Relaxed surfaces of AuGa (Pnma)

Miller indices refer to the conventional cell with roughly a = 6.2 Å, b = 3.6 Å, c = 6.3 Å. A slab's termination, or an adsorbate's site, needn't be the most stable one. Unless it was free, the lattice is the bulk crystal's, which may come from another functional.

A (011) slab (16 Au and 16 Ga atoms), relaxed in PBEsol:
32
Lattice="6.1342 0 0 0 7.263 0 0 0 25.6085" pbc="T T F"
Ga 4.174 0.722 7.311
Ga 5.027 4.353 7.311
Au 0.051 2.152 8.038
Au 3.016 5.783 8.038
Au 3.045 2.904 8.169
Au 0.022 6.535 8.169
Ga 1.97 0.719 9.017
Ga 1.097 4.35 9.017
Ga 4.985 2.749 10.286
Ga 4.217 6.38 10.286
Au 0.09 0.565 11.052
Au 2.977 4.197 11.052
Au 3.08 1.261 11.369
Au 6.122 4.892 11.369
Ga 1.106 2.712 12.267
Ga 1.961 6.343 12.267
Ga 5.028 1.002 13.342
Ga 4.173 4.634 13.342
Au 3.054 2.453 14.24
Au 0.013 6.085 14.24
Au 6.044 3.148 14.556
Au 3.157 6.78 14.556
Ga 1.15 0.965 15.323
Ga 1.917 4.597 15.323
Ga 4.164 2.995 16.591
Ga 5.037 6.627 16.591
Au 3.089 0.81 17.44
Au 6.112 4.442 17.44
Au 6.084 1.562 17.571
Au 3.118 5.193 17.571
Ga 1.96 2.992 18.298
Ga 1.107 6.623 18.298

A (210) slab (20 Au and 20 Ga atoms), relaxed in PBEsol:
40
Lattice="6.3136 0 0 0 9.4439 0 0 0 24.642" pbc="T T F"
Ga 2.755 4.259 7.295
Ga 0.402 8.981 7.295
Au 1.333 2.041 7.366
Au 1.824 6.763 7.366
Ga 3.783 1.219 7.735
Ga 5.688 5.941 7.735
Au 5.171 3.402 8.103
Au 4.3 8.124 8.103
Au 1.168 4.638 9.484
Au 1.989 9.359 9.484
Ga 0.432 2.043 9.798
Ga 2.724 6.765 9.798
Ga 3.609 3.916 10.151
Ga 5.861 8.638 10.151
Au 4.313 1.329 10.499
Au 5.157 6.051 10.499
Au 1.99 2.641 11.853
Au 1.167 7.363 11.853
Ga 2.677 0.034 12.08
Ga 0.48 4.756 12.08
Ga 5.834 1.958 12.562
Ga 3.636 6.68 12.562
Au 4.323 4.073 12.789
Au 5.147 8.795 12.789
Au 1.156 0.663 14.143
Au 2.001 5.385 14.143
Ga 2.704 2.798 14.491
Ga 0.452 7.52 14.491
Ga 5.881 4.671 14.844
Ga 3.589 9.393 14.844
Au 5.146 2.077 15.158
Au 4.325 6.799 15.158
Au 1.143 3.312 16.539
Au 2.014 8.034 16.539
Ga 0.626 0.773 16.907
Ga 2.531 5.495 16.907
Ga 3.559 2.455 17.347
Au 4.981 4.673 17.276
Ga 5.912 7.177 17.347
Au 4.49 9.395 17.276

A (110) slab (16 Au and 16 Ga atoms), relaxed in PBEsol:
32
Lattice="6.3136 0 0 0 7.1076 0 0 0 26.1615" pbc="T T F"
Ga 3.2 1.074 7.357
Au 1.923 3.149 7.88
Au 5.221 6.866 7.934
Ga 5.833 2.283 8.02
Ga 0.549 5.089 8.577
Au 4.33 4.132 9.036
Au 1.289 0.478 9.222
Ga 3.571 6.526 9.845
Ga 2.785 2.35 10.269
Au 5.187 1.425 10.667
Au 1.94 4.805 10.893
Ga 5.807 3.956 11.22
Ga 0.442 6.755 11.711
Au 4.344 5.839 12.326
Au 1.168 2.2 12.36
Ga 3.655 1.323 12.782
Ga 2.659 4.118 13.38
Au 5.145 3.24 13.802
Au 1.969 6.709 13.835
Ga 5.871 5.793 14.45
Ga 0.507 1.484 14.942
Au 4.373 0.635 15.268
Au 1.126 4.016 15.494
Ga 3.528 3.091 15.893
Ga 2.743 6.022 16.316
Au 5.025 4.962 16.94
Au 1.984 1.308 17.125
Ga 5.765 0.352 17.585
Ga 0.481 3.157 18.142
Au 1.093 5.682 18.228
Au 4.39 2.291 18.282
Ga 3.114 4.366 18.804

A (100) slab (12 Au and 12 Ga atoms), relaxed in PBEsol:
24
Lattice="3.5902 0 0 0 6.3136 0 0 0 31.7268" pbc="T T F"
Ga 2.693 5.832 7.229
Au 0.898 4.218 8.134
Au 2.693 1.973 8.169
Ga 0.898 0.486 9.258
Ga 2.693 3.652 10.131
Au 2.693 1.177 11.242
Au 0.898 5.162 11.318
Ga 0.898 2.719 12.315
Ga 2.693 5.855 13.27
Au 2.693 2.009 14.269
Au 0.898 4.324 14.387
Ga 0.898 0.475 15.398
Ga 2.693 3.632 16.329
Au 2.693 1.167 17.34
Au 0.898 5.166 17.457
Ga 0.898 2.698 18.456
Ga 2.693 5.876 19.412
Au 2.693 2.005 20.408
Au 0.898 4.334 20.484
Ga 0.898 0.495 21.596
Ga 2.693 3.643 22.468
Au 2.693 1.061 23.593
Au 0.898 5.129 23.558
Ga 0.898 2.675 24.498
